Relaxed structures: SrSnO3/Sr0.5Pb0.5ZrO3 on LaInO3(001)

Each layer is strained to the substrate's lattice, and an alloy is one ordered cell. In a superlattice, the layers' middles were held while the interfaces relaxed.

Bulk SrSnO3, strained in its (001) plane, started from a⁻a⁻c⁻ tilts (SrSnO3), relaxed in r2SCAN:
{"group": "C2/c", "cell": {"a": 9.876, "b": 5.839, "c": 5.839, "beta": 126.24}, "sites": [["O", "4e", 0, 0.1745, 0.75], ["O", "8f", 0.2102, 0.4998, 0.2104], ["Sn", "4c", 0.25, 0.25, 0], ["Sr", "4e", 0, 0.2571, 0.25]]}

A superlattice of the two layers (72 O, 6 Pb, 13 Sn, 18 Sr and 11 Zr atoms), relaxed in r2SCAN:
120
Lattice="5.839 0 0 0 5.839 0 0 0 48.5434" pbc="T T T"
Zr 0.008 0.063 0.028
Sn 2.903 2.929 0.023
O 4.185 1.303 0.28
O 4.499 4.238 0.306
O 2.546 3.016 2.048
Pb 5.772 3.076 2.035
Sr 2.936 5.723 2.048
O 0.395 5.732 2.07
O 4.537 4.211 3.788
O 4.143 1.229 3.856
Zr 5.823 0.045 4.13
Zr 2.912 2.927 4.114
O 1.641 4.561 4.421
O 1.306 1.605 4.452
Sr 2.883 0.154 6.167
O 3.341 2.86 6.168
Pb 0.05 3.068 6.164
O 5.406 5.722 6.176
O 1.291 1.631 7.872
O 1.675 4.592 7.946
Zr 0 0 8.228
Zr 2.92 2.92 8.228
O 4.164 1.247 8.511
O 4.548 4.208 8.584
O 0.427 0.075 10.285
Pb 5.782 2.836 10.285
O 2.5 2.989 10.285
Sr 2.948 5.688 10.285
O 4.548 4.208 11.987
O 4.164 1.247 12.06
Zr 0 0 12.342
Zr 2.92 2.92 12.342
O 1.675 4.592 12.625
O 1.291 1.631 12.698
Sr 2.891 0.151 14.4
O 3.339 2.85 14.4
Pb 0.057 3.003 14.4
O 5.412 5.764 14.4
O 1.285 1.638 16.102
O 1.676 4.596 16.179
Zr 2.926 2.922 16.457
Zr 5.838 5.831 16.452
O 4.166 1.25 16.737
O 4.543 4.215 16.81
O 0.426 0.118 18.512
Pb 5.807 2.776 18.52
O 2.495 2.979 18.513
Sr 2.952 5.689 18.517
O 4.533 4.232 20.217
O 4.177 1.263 20.284
Zr 2.933 2.919 20.562
Zr 0.01 5.816 20.562
O 1.686 4.608 20.822
O 1.288 1.642 20.889
O 5.44 0.021 22.623
Sr 2.897 0.129 22.627
O 3.274 2.846 22.627
Pb 0.113 2.893 22.648
O 1.319 1.595 24.324
O 1.613 4.528 24.334
Sn 2.942 2.922 24.629
Sn 5.822 5.81 24.62
O 4.231 1.314 24.938
O 4.5 4.256 24.97
O 0.428 0.097 26.612
Sr 5.807 2.761 26.622
O 2.486 2.996 26.617
Sr 2.947 5.694 26.63
O 4.229 1.309 28.317
O 4.532 4.226 28.313
Sn 2.919 2.917 28.61
Sn 0 5.836 28.608
O 1.308 1.606 28.908
O 1.613 4.527 28.904
Sr 2.888 0.148 30.604
O 3.344 2.828 30.603
Sr 0.031 3.067 30.603
O 5.414 5.745 30.602
O 1.308 1.609 32.298
O 1.612 4.529 32.298
Sn 0 0 32.595
Sn 2.92 2.92 32.595
O 4.227 1.31 32.893
O 4.531 4.23 32.893
O 0.426 0.092 34.589
Sr 5.807 2.77 34.589
O 2.494 3.011 34.589
Sr 2.951 5.69 34.589
O 4.227 1.31 36.285
O 4.531 4.23 36.285
Sn 0 0 36.582
Sn 2.92 2.92 36.582
O 1.308 1.609 36.88
O 1.612 4.529 36.88
Sr 2.888 0.149 38.576
O 3.345 2.828 38.576
Sr 0.032 3.069 38.576
O 5.413 5.747 38.576
O 1.307 1.611 40.27
O 1.612 4.53 40.272
Sn 0 0.001 40.568
Sn 2.919 2.92 40.57
O 4.226 1.31 40.865
O 4.532 4.23 40.866
O 0.428 0.098 42.56
Sr 5.808 2.772 42.559
O 2.493 3.012 42.563
Sr 2.951 5.689 42.56
O 4.221 1.308 44.257
O 4.536 4.225 44.254
Sn 5.837 0.004 44.548
Sn 2.923 2.921 44.559
O 1.308 1.615 44.858
O 1.615 4.533 44.851
Sr 2.901 0.147 46.539
Sr 0.04 3.091 46.536
O 5.444 5.755 46.538
O 3.354 2.847 46.554
O 1.34 1.602 48.256
O 1.606 4.52 48.265
